Relaxed structures from a DFT study of interstitial Cu at the 90° Shockley partial in Ge (Fd-3m)

They can include metastable forms and reference structures, such as a clean host or a free molecule. Learned potentials proposed many of the starting structures, and made any amorphous part.

The defect in the dipole's cell (CuGe576, net moment 1 μB), relaxed in r2SCAN:
577
Lattice="19.6782 -19.7375 0.0104 21.9969 19.7375 -0.0297 0 0 16.0607" pbc="T T T"
Ge 20.506 -16.858 0.018
Ge 22.787 -16.021 0.016
Ge 15.742 -13.557 0.013
Ge 22.694 -13.564 0.011
Ge 18.06 -12.733 0.015
Ge 24.972 -12.7 0.007
Ge 11.007 -10.286 0.014
Ge 18.024 -10.266 0.01
Ge 24.941 -10.259 0.003
Ge 20.345 -9.449 0.008
Ge 20.373 -6.987 0.007
Ge 15.732 -6.157 0.002
Ge 22.697 -6.165 0.001
Ge 29.558 -6.219 0.011
Ge 8.612 -6.142 0.009
Ge 29.573 -3.783 0.012
Ge 36.303 -3.764 -0.002
Ge 8.528 -3.666 -0.001
Ge 15.834 -3.688 0.002
Ge 22.8 -3.703 0.001
Ge 3.83 -2.878 0.022
Ge 18.206 -2.878 0.001
Ge 25.132 -2.882 -0.01
Ge 18.522 -0.425 0.008
Ge 1.135 0.414 0.034
Ge 7.675 2.917 -0.004
Ge 21.153 2.871 0
Ge 14.36 3.021 0.016
Ge 30.632 3.571 0.014
Ge 23.502 3.7 -0.002
Ge 37.852 3.716 -0.009
Ge 16.662 3.767 0.002
Ge 30.655 6.083 0.014
Ge 16.722 6.203 0.005
Ge 23.611 6.162 -0.003
Ge 32.996 6.949 -0.02
Ge 19.026 7.01 -0.003
Ge 25.953 6.972 -0.001
Ge 25.983 9.442 -0.003
Ge 12.158 9.459 -0.016
Ge 19.046 9.458 0
Ge 14.457 10.258 0.02
Ge 21.352 10.279 -0.009
Ge 28.316 10.259 0.009
Ge 21.316 12.735 -0.012
Ge 28.29 12.738 -0.004
Ge 16.709 13.53 -0.006
Ge 23.62 13.563 -0.011
Ge 23.524 16.024 -0.012
Ge 18.888 16.835 -0.01
Ge 31.874 -3.025 0.121
Ge 3.501 -0.414 0.084
Ge 7.953 0.449 0.073
Ge 14.428 12.692 0.052
Ge 13.925 0.643 0.275
Ge 32.399 -0.679 0.586
Ge 11.607 0.65 1.306
Ge 34.705 -0.586 1.681
Ge 11.045 3.002 1.842
Ge 12.198 -6.081 1.944
Ge 12.233 -3.576 1.876
Ge 24.341 0.403 1.934
Ge 8.717 7.066 1.937
Ge 17.051 -16.862 2.024
Ge 19.343 -16.018 2.029
Ge 19.236 -13.56 2.021
Ge 26.126 -13.528 1.999
Ge 14.521 -12.781 2.023
Ge 21.538 -12.735 2.017
Ge 14.509 -10.286 2.012
Ge 21.5 -10.278 2.012
Ge 28.376 -10.251 1.981
Ge 16.847 -9.456 2.021
Ge 30.69 -9.496 2.001
Ge 9.838 -9.434 2.025
Ge 23.802 -9.446 2.012
Ge 30.678 -7.078 2.006
Ge 16.878 -6.978 2.022
Ge 23.826 -6.996 2.009
Ge 9.843 -6.924 2.013
Ge 19.222 -6.167 2.017
Ge 26.134 -6.183 2
Ge 5.034 -3.689 2.036
Ge 19.327 -3.7 2.02
Ge 26.219 -3.733 2.001
Ge 35.181 -2.977 2.026
Ge 21.675 -2.875 2.007
Ge 28.529 -2.94 2.035
Ge 7.355 -2.825 2.044
Ge 14.678 -2.815 1.987
Ge 28.775 -0.484 1.955
Ge 21.968 -0.42 1.988
Ge 17.492 0.425 2.037
Ge 39.379 0.413 1.994
Ge 4.267 2.885 2.017
Ge 17.72 2.882 2.014
Ge 24.66 2.857 1.992
Ge 27.056 3.641 1.987
Ge 34.229 3.582 1.971
Ge 20.041 3.707 2.009
Ge 6.511 3.767 1.981
Ge 13.274 3.899 1.997
Ge 27.13 6.124 1.995
Ge 34.166 6.108 1.994
Ge 20.146 6.165 2.005
Ge 13.3 6.304 2.01
Ge 29.492 6.918 2.035
Ge 15.609 7.037 2.012
Ge 22.467 6.994 2.003
Ge 29.508 9.424 2.014
Ge 15.611 9.464 2.022
Ge 22.5 9.456 2.003
Ge 17.902 10.285 2.007
Ge 24.821 10.279 2.002
Ge 17.863 12.73 2.005
Ge 24.795 12.746 2.001
Ge 20.155 13.549 1.996
Ge 27.116 13.58 2.003
Ge 20.057 15.996 1.987
Ge 22.332 16.845 1.993
Ge 22.025 19.308 2.003
Ge 32.964 -6.275 2.095
Ge 32.928 -3.85 2.146
Ge 15.178 -0.384 2.084
Ge 4.673 0.434 2.092
Ge 31.689 2.761 2.124
Ge 7.087 -0.354 2.199
Ge 31.085 0.324 2.394
Cu 33.583 1.273 2.82
Ge 11.742 -0.356 3.609
Ge 35.824 0.361 3.842
Ge 11.13 -2.764 3.911
Ge 27.66 0.371 3.939
Ge 9.889 3.854 3.863
Ge 9.875 6.278 3.921
Ge 20.517 -16.854 4.035
Ge 22.795 -16.012 4.034
Ge 15.73 -13.585 4.027
Ge 22.692 -13.561 4.025
Ge 18.051 -12.752 4.027
Ge 24.979 -12.73 4.017
Ge 11.005 -10.294 4.029
Ge 18.022 -10.284 4.023
Ge 24.938 -10.287 4.015
Ge 20.343 -9.462 4.02
Ge 27.23 -9.469 3.997
Ge 13.336 -9.425 4.011
Ge 20.374 -7 4.019
Ge 27.23 -7.043 4.007
Ge 13.351 -6.92 3.987
Ge 29.54 -6.312 4.011
Ge 22.693 -6.17 4.016
Ge 8.681 -6.054 4.032
Ge 15.714 -6.128 4.027
Ge 29.559 -3.908 4.024
Ge 22.796 -3.712 4.012
Ge 36.337 -3.748 4.041
Ge 15.788 -3.647 4.035
Ge 8.669 -3.532 4.024
Ge 3.8 -2.888 4.033
Ge 18.182 -2.862 4.028
Ge 25.117 -2.891 4.005
Ge 38.253 -0.458 3.973
Ge 3.48 -0.424 4.04
Ge 25.345 -0.434 3.983
Ge 1.153 0.421 4.017
Ge 20.872 0.417 4.031
Ge 28.159 2.804 4.035
Ge 35.474 2.844 4.016
Ge 14.295 2.909 3.981
Ge 21.166 2.872 4.012
Ge 7.624 3.016 4.016
Ge 16.607 3.713 4.017
Ge 23.515 3.697 4
Ge 37.821 3.679 3.996
Ge 16.699 6.167 4.018
Ge 23.622 6.165 4.004
Ge 32.996 6.936 4.022
Ge 19.008 6.987 4.011
Ge 25.968 6.978 4
Ge 12.162 7.073 4.014
Ge 19.035 9.439 4.009
Ge 12.154 9.492 4.02
Ge 26.002 9.458 4.003
Ge 14.467 10.251 4.037
Ge 21.34 10.269 4.011
Ge 28.341 10.293 4.012
Ge 21.306 12.726 4.008
Ge 28.338 12.791 4.005
Ge 16.717 13.54 4.018
Ge 23.608 13.552 4.006
Ge 23.503 16.009 4.002
Ge 18.926 16.832 4
Ge 18.5 -0.409 4.085
Ge 14.036 0.447 4.064
Ge 30.646 6.079 4.078
Ge 14.449 12.674 4.068
Ge 31.788 -3.011 4.176
Ge 30.601 3.57 4.166
Ge 8.053 0.628 4.303
Ge 31.237 -0.658 4.71
Ge 10.362 0.641 5.344
Ge 28.914 -0.649 5.752
Ge 34.909 -0.446 5.947
Ge 10.925 2.983 5.871
Ge 17.03 -16.866 6.042
Ge 19.33 -16.028 6.042
Ge 19.229 -13.568 6.038
Ge 26.125 -13.512 6.039
Ge 14.557 -12.737 6.032
Ge 21.532 -12.743 6.035
Ge 14.528 -10.259 6.016
Ge 21.493 -10.286 6.031
Ge 28.386 -10.26 5.999
Ge 23.796 -9.46 6.022
Ge 30.685 -9.462 6.035
Ge 9.835 -9.439 6.039
Ge 16.861 -9.445 6.027
Ge 16.89 -6.976 6.023
Ge 23.814 -7.012 6.024
Ge 30.679 -7.042 6.042
Ge 9.842 -6.934 6.036
Ge 19.231 -6.167 6.025
Ge 26.119 -6.208 6.015
Ge 12.191 -6.089 6.011
Ge 26.175 -3.773 6.018
Ge 5.016 -3.711 6.03
Ge 19.339 -3.705 6.023
Ge 12.22 -3.586 5.986
Ge 28.476 -3.026 6.004
Ge 21.685 -2.875 6.021
Ge 35.174 -2.914 6.031
Ge 7.317 -2.822 6.021
Ge 21.98 -0.422 6.032
Ge 24.314 0.42 6.01
Ge 39.397 0.413 5.97
Ge 4.273 2.898 6.031
Ge 17.706 2.875 6.027
Ge 24.632 2.873 6.02
Ge 13.235 3.744 5.997
Ge 20.038 3.699 6.017
Ge 27.005 3.683 6.019
Ge 34.305 3.691 6.046
Ge 6.523 3.791 6.044
Ge 13.269 6.189 6.005
Ge 20.143 6.161 6.018
Ge 27.11 6.153 6.019
Ge 34.23 6.161 6.026
Ge 8.734 7.046 5.956
Ge 15.575 6.992 6.026
Ge 22.469 6.983 6.014
Ge 15.594 9.433 6.041
Ge 22.499 9.445 6.015
Ge 29.497 9.451 6.029
Ge 17.894 10.254 6.017
Ge 24.821 10.264 6.013
Ge 17.866 12.698 6.012
Ge 24.789 12.731 6.011
Ge 20.151 13.549 6.018
Ge 27.107 13.56 6.012
Ge 20.063 16.003 6.017
Ge 22.343 16.849 6.013
Ge 22.07 19.319 6.005
Ge 32.978 -6.266 6.082
Ge 32.957 -3.844 6.131
Ge 14.632 -2.813 6.068
Ge 6.806 -0.384 6.131
Ge 4.503 0.43 6.074
Ge 17.321 0.43 6.094
Ge 31.993 2.799 6.142
Ge 29.465 6.961 6.051
Ge 14.895 -0.345 6.203
Ge 32.629 0.389 6.408
Ge 10.23 -0.389 7.622
Ge 27.934 0.342 7.845
Ge 10.851 -2.801 7.918
Ge 36.047 0.384 7.924
Ge 9.892 3.841 7.912
Ge 22.792 -16.017 8.048
Ge 15.739 -13.562 8.046
Ge 22.699 -13.56 8.042
Ge 18.057 -12.736 8.046
Ge 24.977 -12.693 8.038
Ge 18.022 -10.268 8.041
Ge 24.949 -10.252 8.033
Ge 13.344 -9.452 8.026
Ge 20.344 -9.45 8.038
Ge 27.25 -9.434 8.007
Ge 13.376 -6.963 8.002
Ge 20.373 -6.987 8.038
Ge 27.268 -6.995 8.022
Ge 15.731 -6.158 8.033
Ge 22.697 -6.164 8.032
Ge 29.575 -6.194 8.043
Ge 8.611 -6.141 8.041
Ge 36.322 -3.793 8.014
Ge 8.527 -3.666 8.03
Ge 15.832 -3.688 8.033
Ge 22.8 -3.703 8.033
Ge 29.609 -3.748 8.049
Ge 18.204 -2.878 8.031
Ge 25.131 -2.879 8.022
Ge 18.52 -0.425 8.039
Ge 25.511 -0.434 7.954
Ge 38.351 -0.435 7.992
Ge 20.854 0.419 8.018
Ge 28.205 2.809 7.985
Ge 35.529 2.824 8.036
Ge 7.676 2.917 8.027
Ge 21.151 2.872 8.03
Ge 14.36 3.02 8.046
Ge 23.499 3.701 8.029
Ge 37.832 3.709 8.028
Ge 16.662 3.767 8.032
Ge 30.65 6.09 8.043
Ge 16.722 6.203 8.034
Ge 23.61 6.163 8.028
Ge 9.867 6.263 7.965
Ge 32.995 6.947 8.027
Ge 12.166 7.036 8.007
Ge 19.027 7.01 8.027
Ge 25.952 6.972 8.03
Ge 25.982 9.442 8.028
Ge 12.16 9.457 8.014
Ge 19.046 9.459 8.029
Ge 14.459 10.255 8.049
Ge 21.352 10.279 8.025
Ge 28.315 10.26 8.039
Ge 21.317 12.734 8.025
Ge 28.289 12.739 8.027
Ge 16.719 13.51 8.015
Ge 23.621 13.562 8.021
Ge 23.525 16.022 8.021
Ge 18.896 16.833 8.016
Ge 20.513 -16.856 8.052
Ge 11.005 -10.287 8.05
Ge 3.832 -2.879 8.055
Ge 3.512 -0.415 8.126
Ge 1.153 0.417 8.078
Ge 7.952 0.449 8.105
Ge 30.617 3.586 8.068
Ge 14.433 12.687 8.081
Ge 31.92 -2.984 8.169
Ge 13.926 0.643 8.305
Ge 32.482 -0.64 8.688
Ge 11.607 0.65 9.336
Ge 34.789 -0.626 9.746
Ge 12.233 -3.575 9.906
Ge 11.045 3.002 9.872
Ge 26.127 -13.527 10.03
Ge 21.54 -12.732 10.046
Ge 14.502 -10.296 10.042
Ge 21.504 -10.274 10.042
Ge 28.378 -10.25 10.011
Ge 30.691 -9.496 10.029
Ge 23.806 -9.44 10.042
Ge 30.682 -7.078 10.034
Ge 23.832 -6.988 10.039
Ge 9.843 -6.922 10.044
Ge 19.218 -6.17 10.047
Ge 26.142 -6.171 10.03
Ge 12.197 -6.08 9.974
Ge 19.323 -3.702 10.05
Ge 26.233 -3.717 10.03
Ge 35.218 -3.015 10.039
Ge 21.671 -2.875 10.037
Ge 14.678 -2.815 10.018
Ge 28.797 -0.451 9.979
Ge 21.964 -0.42 10.019
Ge 24.336 0.405 9.965
Ge 39.373 0.419 10.024
Ge 4.271 2.886 10.048
Ge 17.719 2.883 10.045
Ge 24.657 2.858 10.023
Ge 34.173 3.533 10.029
Ge 27.051 3.643 10.018
Ge 20.041 3.709 10.04
Ge 6.515 3.768 10.012
Ge 13.274 3.898 10.027
Ge 27.128 6.126 10.026
Ge 34.16 6.055 10.023
Ge 20.145 6.167 10.037
Ge 13.301 6.303 10.039
Ge 15.61 7.035 10.042
Ge 22.467 6.993 10.035
Ge 8.719 7.067 9.967
Ge 29.507 9.428 10.044
Ge 22.499 9.455 10.036
Ge 17.904 10.283 10.038
Ge 24.821 10.278 10.033
Ge 17.864 12.727 10.038
Ge 24.795 12.745 10.033
Ge 20.152 13.555 10.031
Ge 27.116 13.578 10.036
Ge 20.051 16.006 10.024
Ge 22.331 16.846 10.025
Ge 22.023 19.309 10.037
Ge 17.052 -16.854 10.054
Ge 19.345 -16.014 10.057
Ge 19.238 -13.557 10.05
Ge 14.506 -12.793 10.05
Ge 16.841 -9.462 10.051
Ge 9.836 -9.43 10.058
Ge 16.874 -6.982 10.052
Ge 32.969 -6.282 10.125
Ge 5.034 -3.69 10.068
Ge 28.545 -2.914 10.064
Ge 7.355 -2.825 10.076
Ge 15.178 -0.383 10.115
Ge 4.682 0.435 10.129
Ge 17.492 0.426 10.068
Ge 31.71 2.76 10.137
Ge 29.49 6.923 10.066
Ge 15.612 9.462 10.052
Ge 32.954 -3.859 10.178
Ge 7.092 -0.354 10.233
Ge 31.092 0.351 10.414
Ge 11.743 -0.355 11.64
Ge 11.13 -2.763 11.941
Ge 35.761 0.353 11.85
Ge 9.89 3.853 11.894
Ge 24.98 -12.73 12.047
Ge 24.939 -10.286 12.044
Ge 20.343 -9.461 12.049
Ge 27.231 -9.469 12.026
Ge 13.335 -9.427 12.04
Ge 20.374 -6.999 12.048
Ge 27.231 -7.042 12.036
Ge 13.351 -6.922 12.016
Ge 29.54 -6.312 12.037
Ge 22.694 -6.168 12.044
Ge 29.564 -3.908 12.047
Ge 22.796 -3.711 12.039
Ge 25.117 -2.887 12.031
Ge 25.347 -0.43 12.011
Ge 38.176 -0.437 11.972
Ge 1.15 0.422 12.048
Ge 27.663 0.376 11.965
Ge 35.493 2.825 12.005
Ge 14.295 2.909 12.012
Ge 21.165 2.872 12.044
Ge 7.626 3.015 12.047
Ge 16.607 3.714 12.048
Ge 23.515 3.696 12.032
Ge 37.815 3.686 12.02
Ge 16.699 6.167 12.049
Ge 23.623 6.163 12.036
Ge 9.875 6.276 11.951
Ge 32.998 6.928 12.04
Ge 19.008 6.988 12.044
Ge 25.968 6.977 12.032
Ge 12.162 7.071 12.043
Ge 19.034 9.442 12.044
Ge 12.153 9.488 12.049
Ge 26.002 9.458 12.035
Ge 21.339 10.271 12.043
Ge 28.341 10.293 12.045
Ge 21.303 12.728 12.041
Ge 28.338 12.79 12.037
Ge 23.607 13.553 12.038
Ge 23.501 16.01 12.033
Ge 18.897 16.848 12.031
Ge 20.52 -16.852 12.062
Ge 22.797 -16.01 12.063
Ge 15.73 -13.582 12.052
Ge 22.693 -13.56 12.055
Ge 18.05 -12.749 12.055
Ge 11.006 -10.299 12.058
Ge 18.022 -10.283 12.052
Ge 8.681 -6.052 12.062
Ge 15.713 -6.129 12.057
Ge 36.327 -3.767 12.077
Ge 15.787 -3.647 12.065
Ge 8.67 -3.532 12.055
Ge 3.799 -2.888 12.065
Ge 18.181 -2.862 12.059
Ge 3.478 -0.424 12.072
Ge 18.499 -0.409 12.116
Ge 14.037 0.447 12.094
Ge 20.871 0.417 12.062
Ge 28.163 2.808 12.063
Ge 30.645 6.082 12.106
Ge 14.466 10.243 12.067
Ge 14.448 12.663 12.098
Ge 16.715 13.528 12.055
Ge 31.794 -3.012 12.195
Ge 30.606 3.578 12.168
Ge 8.059 0.627 12.335
Ge 31.229 -0.658 12.705
Ge 10.365 0.642 13.377
Ge 28.92 -0.656 13.77
Ge 10.926 2.983 13.903
Ge 14.528 -10.26 14.045
Ge 28.383 -10.263 14.028
Ge 26.117 -6.21 14.043
Ge 12.192 -6.089 14.041
Ge 26.171 -3.773 14.043
Ge 12.221 -3.586 14.016
Ge 28.473 -3.033 14.025
Ge 21.686 -2.875 14.05
Ge 34.886 -0.446 13.973
Ge 24.317 0.419 14.04
Ge 39.346 0.408 13.984
Ge 13.236 3.745 14.029
Ge 20.038 3.699 14.049
Ge 34.32 3.673 14.044
Ge 34.233 6.148 14.042
Ge 13.269 6.19 14.036
Ge 20.143 6.161 14.049
Ge 8.733 7.044 13.986
Ge 22.469 6.982 14.044
Ge 22.5 9.444 14.045
Ge 24.821 10.264 14.044
Ge 24.79 12.731 14.041
Ge 20.145 13.557 14.046
Ge 27.108 13.56 14.043
Ge 20.052 16.015 14.044
Ge 22.335 16.851 14.043
Ge 22.037 19.318 14.019
Ge 17.029 -16.863 14.059
Ge 19.329 -16.028 14.066
Ge 19.226 -13.568 14.066
Ge 26.124 -13.513 14.069
Ge 14.556 -12.739 14.059
Ge 21.53 -12.743 14.064
Ge 21.492 -10.286 14.06
Ge 23.795 -9.461 14.051
Ge 30.683 -9.466 14.064
Ge 9.836 -9.439 14.065
Ge 16.861 -9.445 14.057
Ge 16.89 -6.976 14.053
Ge 23.812 -7.013 14.052
Ge 30.675 -7.047 14.069
Ge 9.843 -6.934 14.064
Ge 32.974 -6.274 14.108
Ge 19.232 -6.167 14.054
Ge 5.017 -3.711 14.06
Ge 19.34 -3.705 14.052
Ge 35.158 -2.913 14.06
Ge 7.318 -2.822 14.051
Ge 14.633 -2.813 14.098
Ge 21.983 -0.423 14.061
Ge 4.505 0.431 14.101
Ge 17.321 0.43 14.125
Ge 31.999 2.798 14.144
Ge 4.273 2.898 14.061
Ge 17.706 2.875 14.058
Ge 24.637 2.872 14.051
Ge 27.011 3.681 14.05
Ge 6.522 3.791 14.074
Ge 27.113 6.151 14.051
Ge 15.575 6.993 14.058
Ge 29.468 6.958 14.082
Ge 15.593 9.433 14.074
Ge 29.498 9.448 14.061
Ge 17.892 10.258 14.054
Ge 17.861 12.704 14.054
Ge 32.945 -3.854 14.155
Ge 6.808 -0.384 14.16
Ge 14.895 -0.345 14.234
Ge 32.594 0.385 14.409
Ge 10.232 -0.389 15.654
Ge 10.852 -2.802 15.948
Ge 27.945 0.331 15.873
Ge 36.029 0.391 15.948
Ge 9.892 3.842 15.943
Ge 27.242 -9.446 16.037
Ge 13.378 -6.963 16.032
Ge 25.517 -0.438 15.984
Ge 38.333 -0.436 16.029
Ge 20.856 0.418 16.048
Ge 28.211 2.8 16.016
Ge 35.556 2.833 16.037
Ge 9.867 6.263 15.996
Ge 12.165 7.038 16.038
Ge 13.347 -9.451 16.055
Ge 27.254 -7.011 16.052
